Relaxed structures: amorphous Zr60Al18Nb13Ta9 oxide

A learned potential made each cell by melting and quenching, and DFT then relaxed it at 0 K.

A cell of the glass, with its volume free (Al6Nb5O69Ta3Zr20), relaxed in r2SCAN+rVV10:
103
Lattice="10.8057 0 0 0 10.8057 0 0 0 10.8057" pbc="T T T"
O 3.96 5.222 0.012
Zr 8.182 6.084 0.041
O 7.235 9.929 0.022
O 5.598 2.599 0.064
Al 2.41 4.398 0.142
O 4.996 0.107 0.186
Al 9.881 3.155 0.54
O 2.54 0.729 0.567
O 4.744 7.868 0.731
O 8.324 2.38 1.012
O 2.073 7.909 1.111
Zr 5.69 4.437 1.177
O 10.787 1.497 1.261
O 7.534 5.182 1.691
Zr 6.006 9.489 1.655
O 2.07 3.85 1.761
O 3.715 9.672 1.944
O 10.09 4.062 2.049
O 7.552 8.343 2.257
Nb 3.059 0.611 2.478
Zr 3.476 7.43 2.497
O 3.956 2.237 2.587
O 4.532 5.571 2.558
O 9.838 10.031 2.565
O 6.173 0.322 2.683
O 6.266 3.181 2.739
Al 10.543 0.769 2.836
O 10.232 7.447 2.786
Al 0.768 4.396 2.908
O 1.914 6.014 2.991
Zr 8.226 3.469 3.097
O 1.408 0.418 3.343
Ta 8.862 8.748 3.537
Zr 3.415 4.169 3.618
O 5.054 8.319 3.646
O 9.554 1.858 3.758
O 2.11 8.42 4.035
Ta 0.651 7.088 4.127
O 3.812 0.17 4.205
Zr 5.509 1.642 4.166
O 1.571 3.424 4.244
O 8.134 4.9 4.387
O 0.017 5.286 4.425
O 8.208 10.169 4.621
O 7.521 7.573 4.793
O 7.368 2.184 4.913
Al 8.695 0.987 5.047
O 4.602 3.31 4.967
O 10.055 8.087 5.183
Zr 2.084 10.207 5.24
O 3.093 5.346 5.282
Nb 5.862 7.984 5.328
O 0.049 0.136 5.43
O 5.495 6.206 5.776
Zr 1.224 4.508 6.03
O 5.652 0.869 6.139
Zr 7.376 5.233 6.133
O 1.212 6.733 6.166
O 3.651 8.975 6.379
Al 4.311 4.797 6.538
O 2.856 0.739 6.563
O 8.856 0.94 6.842
O 8.363 3.603 6.871
O 6.268 9.061 6.874
O 1.104 9.27 6.901
O 0.528 2.83 7.102
O 5.884 4.053 7.093
Zr 10.066 7.236 7.106
O 2.882 3.841 7.204
Nb 10.351 10.542 7.197
Zr 6.824 2.2 7.29
O 8.222 6.546 7.349
O 10.514 5.197 7.428
Zr 2.523 7.65 7.494
Zr 4.664 10.533 7.514
O 4.017 6.215 7.849
O 9.202 9.109 7.835
Zr 2.265 2.086 7.904
Zr 9.726 3.554 8.348
O 0.647 0.629 8.441
O 4.589 1.903 8.364
O 6.558 0.34 8.575
O 0.624 7.466 8.587
Zr 7.229 9.196 8.837
O 7.931 2.421 9.047
O 3.195 0.092 9.067
O 4.968 8.937 9.057
O 2.822 7.739 9.542
Zr 4.931 6.725 9.695
O 7 7.459 9.754
O 10.772 2.542 9.894
O 2.678 2.931 9.924
O 9.287 0.201 10.008
Nb 4.107 1.619 10.201
O 9.272 4.546 10.169
O 6.357 5.238 10.221
Nb 0.192 0.51 10.422
O 1.01 9.587 10.435
O 1.168 5.551 10.535
Ta 0.824 7.384 10.501
Zr 7.305 1.209 10.552
Zr 3.302 9.443 10.633
O 9.793 7.376 10.803

A cell of the glass, with its volume free (Al7Nb4O68Ta3Zr20), relaxed in r2SCAN+rVV10:
102
Lattice="10.7158 0 0 0 10.7158 0 0 0 10.7158" pbc="T T T"
Zr 0.623 5.975 0.041
O 8.077 8.013 0.165
O 8.764 2.024 0.3
O 2.992 3.406 0.296
O 1.384 1.645 0.625
O 9.257 5.297 0.734
O 3.758 10.189 0.718
O 2.195 7.06 0.972
O 10.371 7.645 1.052
Zr 8.046 3.728 1.246
Zr 10.194 0.89 1.37
O 1.014 9.926 1.422
O 5.965 3.231 1.617
O 6.227 10.379 1.571
O 4.448 6.599 1.695
Ta 8.643 6.941 1.684
O 1.367 4.889 1.807
Nb 1.822 3.053 2.045
O 8.737 10.513 2.038
O 10.539 2.906 2.163
O 7.217 5.632 2.328
O 3.692 1.836 2.49
Zr 4.429 10.636 2.649
O 7.563 8.105 2.831
Al 4.846 3.103 2.948
Zr 2.635 6.306 2.945
O 3.466 4.233 3.121
Zr 5.745 7.152 3.178
O 0.134 0.779 3.311
O 8.25 3.294 3.367
O 9.541 6.328 3.35
Zr 0.757 9.582 3.362
Zr 7.501 10.063 3.462
O 5.416 9.109 3.642
O 1.247 7.621 3.703
O 6.045 0.931 3.803
O 2.782 10.076 3.85
O 1.619 2.757 3.989
O 9.582 9.207 4.181
Zr 10.16 2.508 4.319
O 5.675 3.453 4.396
O 4.067 6.776 4.364
Zr 8.072 5.181 4.463
O 1.796 5.381 4.65
O 8.572 1.18 4.831
Al 2.682 3.914 4.78
O 6.388 6.245 4.86
O 10.044 4.403 4.981
Zr 0.091 6.376 5.03
Ta 6.89 2.181 5.114
Al 2.611 10.073 5.592
O 0.823 10.391 5.696
O 7.419 9.789 5.786
O 8.888 6.52 5.882
O 7.631 3.764 6.026
Al 4.942 6.487 5.993
Zr 9.568 9.511 6.134
O 3.562 3.806 6.229
O 0.307 2.395 6.396
O 2.922 0.825 6.549
O 2.901 8.693 6.519
O 0.114 7.973 6.575
O 6.067 1.504 6.651
O 5.682 7.89 6.834
O 3.349 6.358 6.989
O 5.572 5.321 7.248
O 0.405 5.687 7.211
O 9.76 0.307 7.436
Ta 1.065 0.866 7.442
Nb 6.714 9.204 7.405
Al 9.567 6.826 7.599
O 8.463 8.368 7.748
Zr 1.839 7.742 7.848
Zr 4.463 1.281 7.93
Zr 10.461 3.869 7.908
Nb 3.563 4.741 7.926
Zr 7.123 4.3 8.062
O 8.601 2.779 8.2
O 5.105 10.117 8.186
O 2.103 3.549 8.267
O 8.794 5.352 8.282
O 4.916 3.246 8.438
O 1.205 9.868 8.356
O 0.235 1.879 8.943
Zr 8.892 1.038 9.146
O 2.574 1.166 9.069
O 7.399 10.378 9.139
O 10.513 7.4 9.21
O 2.285 6.081 9.293
O 2.774 8.476 9.614
Al 1.688 2.722 9.841
O 4.534 5.319 9.811
O 0.384 4.136 9.907
O 5.193 1.339 9.982
O 6.964 3.993 10.13
O 5.261 8.096 10.219
Al 9.652 8.561 10.31
O 10.075 10.301 10.257
Zr 5.746 10.079 10.431
Zr 2.001 10.237 10.352
Zr 5.017 3.309 10.539
Nb 3.808 6.962 10.53

A cell of the glass, with its volume free (Al5Nb4O65Ta3Zr20), relaxed in r2SCAN+rVV10:
97
Lattice="10.5641 0 0 0 10.5641 0 0 0 10.5641" pbc="T T T"
O 6.83 2.93 0.09
O 0.935 6.394 0.394
Zr 5.174 1.739 0.719
Zr 3.928 4.853 0.725
Al 7.242 6.307 0.752
O 7.014 0.41 0.905
Ta 0.81 4.55 0.869
Zr 0.447 1.006 1.087
O 9.104 2.088 1.352
O 1.935 10.263 1.407
Zr 6.051 9.224 1.473
O 9.991 8.093 1.747
O 1.215 2.744 1.761
O 4.649 0.206 1.994
O 4.156 3.056 1.962
O 7.561 4.989 2.026
O 2.354 4.95 2.073
O 6.863 7.33 2.286
O 9.848 10.504 2.349
O 10.326 5.126 2.496
O 4.698 5.718 2.477
Nb 8.037 0.958 2.581
O 2.055 8.091 2.967
O 6.557 2.028 3.096
O 4.708 8.515 3.066
O 7.249 9.779 3.08
Zr 3.141 9.957 3.112
Zr 2.667 3.335 3.421
Ta 8.745 4.974 3.437
Nb 0.194 8.913 3.366
Nb 5.555 6.842 3.566
O 3.368 1.301 4.087
O 1.165 10.358 4.098
Al 2.251 6.81 4.217
O 8.925 3.397 4.398
O 8.497 0.726 4.502
O 2.171 5.071 4.634
O 9.243 8.786 4.567
Zr 5.351 1.829 4.788
O 1.23 2.622 4.814
O 8.455 6.275 4.766
O 0.714 7.464 4.791
O 4.258 3.555 4.872
Al 7.606 9.638 4.884
O 6.031 5.484 4.976
O 3.869 6.989 5.031
O 6.539 8.042 5.206
O 3.182 9.672 5.383
O 5.95 10.378 5.413
Zr 2.065 0.856 5.94
Zr 8.954 2.107 5.977
O 6.938 2.182 6.127
Al 6.984 6.535 6.069
Zr 1.162 4.133 6.234
Zr 9.818 7.557 6.195
Zr 4.652 8.668 6.237
Zr 4.308 5.071 6.285
O 10.453 5.681 6.47
O 0.029 0.907 6.65
O 4.506 1.352 6.693
O 8.234 9.83 6.788
O 2.3 2.744 7.128
O 9.957 3.452 7.221
O 5.473 6.656 7.212
O 2.536 5.475 7.322
O 8.194 6.654 7.327
O 0.196 8.984 7.255
Zr 6.412 0.547 7.461
O 5.074 3.949 7.739
O 5.705 9.227 7.891
O 2.539 0.308 7.966
Nb 9.714 10.304 8.054
O 8.3 1.288 8.197
O 3.368 8.134 8.163
Zr 9.323 5.182 8.26
Zr 3.715 2.163 8.459
O 7.735 4.001 8.614
O 0.051 6.73 8.673
Zr 2.103 6.645 9.001
O 5.546 1.252 9.099
Zr 5.278 7.581 9.224
Al 6.096 4.014 9.297
O 9.207 9.139 9.515
O 10.365 0.951 9.716
Zr 2.819 9.857 9.705
Zr 8.618 2.468 9.908
O 1.282 8.58 9.872
O 4.526 3.405 10.017
O 10.051 3.96 10.076
O 2.188 4.478 10.056
O 5.976 5.563 10.238
O 3.705 6.637 10.245
O 3.26 1.233 10.287
O 8.764 6.317 10.368
O 4.551 9.16 10.45
Ta 10.087 7.718 10.458
O 6.765 7.968 10.528

A cell of the glass, with its volume free (Al6Nb5O69Ta3Zr20), relaxed in r2SCAN+rVV10:
103
Lattice="10.8458 0 0 0 10.8458 0 0 0 10.8458" pbc="T T T"
O 5.197 8.818 0.227
O 2.546 5.925 0.299
O 7.28 7.519 0.286
O 1.253 7.976 0.265
O 1.298 1.046 0.418
O 6.965 2.731 0.397
O 2.844 9.788 0.809
Al 1.092 2.743 0.939
Zr 8.822 6.238 0.908
Zr 0.701 9.863 0.991
O 4.779 0.53 1.142
O 7.653 0.088 1.199
O 0.061 5.857 1.178
O 2.719 3.363 1.256
Ta 5.59 6.944 1.264
O 4.906 4.747 1.556
O 8.912 4.359 1.831
O 3.702 7.569 1.762
O 6.963 5.814 2.007
Zr 1.627 6.748 2.02
Zr 6.819 3.781 2.124
Zr 4.358 9.729 2.287
O 0.224 2.847 2.463
O 10.235 10.514 2.462
Al 8.618 0.39 2.581
O 5.994 8.393 2.583
O 8.685 7.412 2.799
O 0.849 8.467 2.772
O 8.421 2.085 3.075
Zr 3.614 3.819 3.059
O 2.69 10.357 3.337
Ta 9.637 3.531 3.392
Al 7.492 8.599 3.445
O 5.532 3.005 3.523
O 2.447 5.529 3.471
O 7.88 10.274 3.895
O 2.372 2.622 4.087
O 7.824 4.466 4.109
O 10.429 5.358 4.158
Nb 0.112 9.538 4.245
O 5.203 10.576 4.174
O 4.687 5.15 4.464
O 3.796 8.116 4.478
Zr 8.546 6.363 4.702
O 10.794 0.633 4.766
O 7.072 7.71 4.94
O 9.734 8.437 4.899
Nb 3.401 6.48 5.111
Zr 3.451 10.291 5.18
Nb 1.151 1.955 5.386
O 10.099 3.252 5.381
Zr 6.15 3.939 5.435
O 1.434 9.284 5.547
Zr 6.768 0.197 5.56
O 7.275 2.203 5.797
O 1.58 6.502 5.904
Ta 0.31 5.122 6.03
O 2.363 0.872 6.14
O 7.069 5.562 6.345
O 1.632 3.761 6.387
O 9.579 6.21 6.469
O 4.752 3.279 6.706
O 4.336 6.464 6.696
O 6.218 9.408 6.651
O 5.035 0.694 6.816
O 8.387 0.136 6.943
Zr 6.124 7.385 6.865
O 3.484 9.317 6.969
Zr 8.958 2.053 7.135
O 0.166 1.872 7.258
Zr 1.594 8.883 7.678
Al 4.92 9.939 7.814
O 10.503 9.404 7.878
O 0.032 4.907 8.044
O 8.3 3.712 8.13
Nb 4.815 2.197 8.239
Zr 8.734 5.73 8.415
O 7.438 7.328 8.429
Zr 1.282 3.078 8.493
O 2.825 1.773 8.582
O 5.095 8.332 8.635
O 1.976 7.228 8.739
O 6.673 1.854 8.845
Nb 9.193 10.286 8.922
O 5.511 4.082 9.035
O 2.582 4.536 9.03
O 9.344 1.249 9.097
O 4.843 0.131 9.255
O 2.367 9.818 9.29
O 7.362 9.915 9.49
Al 7.138 3.525 9.577
O 9.832 6.66 9.828
Al 6.509 8.343 9.756
Zr 0.896 5.851 9.94
O 7.914 5.024 10.224
O 4.408 2.362 10.295
O 0.526 3.612 10.342
O 4.866 6.419 10.391
Zr 3.275 8.042 10.353
Zr 3.2 0.62 10.458
Zr 4.004 4.447 10.47
O 10.056 9.824 10.527
Zr 6.402 0.735 10.726

A cell of the glass, with its volume free (Al7Nb4O68Ta3Zr20), relaxed in r2SCAN+rVV10:
102
Lattice="10.6446 0 0 0 10.6446 0 0 0 10.6446" pbc="T T T"
O 7.01 8.147 0.118
O 9.687 0.425 0.203
Zr 2.034 0.967 0.174
Ta 5.727 1.465 0.171
O 1.492 9.609 0.193
O 1.376 5.515 0.351
O 3.976 0.595 0.769
O 2.51 2.928 0.792
O 10.568 3.374 0.978
O 4.341 4.928 1.021
O 4.457 8.54 1.026
O 8.102 3.189 1.123
O 8.798 5.879 1.081
Al 4.689 6.739 1.276
O 0.279 7.637 1.487
O 6.448 0.196 1.557
Zr 6.356 4.337 1.607
Zr 10.557 9.693 1.641
O 5.343 2.53 1.739
Al 7.803 7.378 1.662
O 8.533 9.134 1.733
O 6.286 6.404 1.94
O 1.285 0.709 2.092
Zr 1.596 6.328 2.182
Ta 9.433 4.037 2.329
Zr 4.5 9.951 2.461
Zr 3.448 2.941 2.584
O 3.539 6.815 2.625
O 9.467 0.553 2.937
O 2.378 4.61 3.221
O 10.515 5.471 3.157
Zr 7.629 0.005 3.285
O 7.676 4.342 3.296
O 5.039 4.197 3.439
O 8.219 7.377 3.503
O 4.149 1.098 3.606
O 6.016 9.168 3.589
O 2.951 9.376 3.553
O 10.246 2.992 3.741
O 0.368 9.327 3.75
Zr 0.508 0.972 4.031
O 7.131 1.862 4.143
O 2.112 2.386 4.283
O 1.513 6.954 4.302
Zr 3.944 5.758 4.364
Zr 9.948 7.187 4.582
Nb 6.608 3.503 4.799
Zr 0.949 4.246 4.892
O 5.864 5.977 5.048
Zr 6.794 7.796 5.027
Nb 1.963 8.741 5.033
O 3.862 7.667 5.224
O 7.804 10.066 5.272
Nb 3.681 1.305 5.507
O 4.893 2.794 5.544
O 1.877 0.182 5.563
O 10.031 0.893 5.805
O 2.803 4.776 5.804
O 10.216 5.517 5.752
O 8.508 7.526 6.045
O 0.219 8.339 6.031
O 7.81 4.009 6.067
O 0.364 3.291 6.647
O 4.496 0.071 6.652
Ta 8.352 0.548 6.787
O 2.757 2.268 6.941
O 6.04 8.181 6.936
O 2.532 8.707 6.914
O 6.927 1.658 7.12
Nb 4.267 7.747 7.124
Al 3.384 3.912 7.258
Zr 0.858 1.296 7.485
Zr 9.391 4.466 7.454
Zr 9.666 8.183 7.719
O 5.119 3.969 7.825
O 3.911 6.118 7.798
O 8.263 9.764 8.04
O 9.499 1.577 8.098
O 0.359 9.976 8.051
Al 6.399 2.844 8.407
O 9.1 6.302 8.357
Al 4.456 0.071 8.466
O 8.023 3.582 8.711
O 2.674 0.352 8.839
O 0.824 7.302 8.76
O 4.052 8.828 8.818
O 2.669 4.147 8.943
Zr 1.843 8.994 8.934
O 4.965 1.697 9.016
O 10.415 4.371 9.336
O 0.879 2.12 9.526
Zr 4.452 4.891 9.577
O 5.836 10.16 9.664
O 9.479 8.396 9.892
O 7.476 1.338 9.974
Zr 9.296 2.427 10.066
O 4.976 6.742 10.096
Al 5.363 8.492 10.132
O 5.972 3.535 10.226
Al 1.348 3.84 10.208
Zr 10.192 6.405 10.201
Zr 8.041 9.853 10.275

A cell of the glass, with its volume free (Al5Nb4O65Ta3Zr20), relaxed in r2SCAN+rVV10:
97
Lattice="10.7459 0 0 0 10.7459 0 0 0 10.7459" pbc="T T T"
Zr 4.394 0.154 0.007
Zr 5.689 7.392 0.077
O 8.323 0.092 0.219
Zr 5.959 3.292 0.307
Zr 2.029 3.124 0.605
Al 1.212 6.558 0.723
Zr 10.24 9.947 0.66
O 9.389 8.035 0.789
O 3.946 3.861 0.929
O 4.449 8.984 0.997
O 10.1 1.52 1.26
O 2.523 7.411 1.375
Al 9.154 6.398 1.522
O 6.809 8.285 1.518
O 5.789 0.696 1.834
O 5.178 6.28 1.794
O 3.233 0.262 1.898
O 1.058 9.468 1.908
Zr 7.355 10.202 1.927
O 0.083 6.057 2.012
Ta 3.035 8.976 2.24
O 6.145 3.554 2.307
O 1.561 2.715 2.5
Nb 4.333 4.725 2.694
O 9.485 10.13 2.7
O 7.982 6.353 2.815
Ta 9.742 1.731 3.045
O 2.601 5.214 2.973
O 7.9 1.349 3.107
O 9.852 3.568 3.184
Zr 6.316 7.239 3.37
O 4.05 2.914 3.542
Zr 2.665 1.313 3.592
Zr 5.972 1.969 3.572
Al 0.371 9.781 3.552
Zr 0.621 4.817 3.661
O 3.953 8.068 3.697
O 6.965 9.3 3.79
O 0.417 0.813 4.003
O 2.326 9.944 4.022
O 5.407 5.4 4.236
O 0.544 8.361 4.566
O 4.612 0.793 4.736
O 10.219 5.647 5.013
O 6.723 2.989 5.203
O 1.619 3.839 5.228
O 2.029 6.381 5.447
Zr 2.655 8.377 5.352
O 6.151 7.782 5.518
O 2.292 1.399 5.632
O 7.89 0.389 5.661
Nb 7.456 9.358 5.677
O 9.72 2.351 5.752
O 8.983 8.403 5.941
Zr 10.558 7.205 6.11
Zr 5.848 4.601 6.17
Nb 0.739 2.25 6.351
Nb 4.244 1.445 6.596
O 4.054 3.418 6.584
Ta 2.614 4.953 6.603
Zr 7.89 2.106 6.844
O 4.317 5.869 6.811
O 3.822 8.548 6.984
O 1.268 8.396 7.106
O 5.924 1.205 7.156
O 6.927 5.953 7.223
Zr 5.655 7.578 7.542
O 6.791 9.324 7.533
O 1.366 3.653 7.62
O 0.686 1.126 7.768
O 6.755 3.571 7.763
O 3.28 0.712 7.941
O 9.821 6.233 7.973
O 1.922 5.938 8.085
O 9.327 3.56 8.386
O 8.198 1.015 8.515
Zr 2.473 8.052 8.705
Zr 0.296 4.776 9.028
Zr 7.715 4.944 8.975
Al 1.822 0.56 9.107
O 9.075 9.372 9.08
Al 7.492 10.216 9.127
O 4.373 7.38 9.245
O 7.243 7.226 9.387
Zr 9.355 7.556 9.501
O 2.676 9.773 9.69
O 0.279 0.293 10.008
Zr 9.392 1.936 9.96
O 0.748 7.488 9.977
O 6.016 9.759 10.015
O 5.354 1.734 10.078
O 0.348 3.048 10.128
O 6.073 5.129 10.176
O 2.681 1.581 10.317
O 7.906 3.174 10.531
O 9.206 5.623 10.549
O 1.604 5.059 10.658
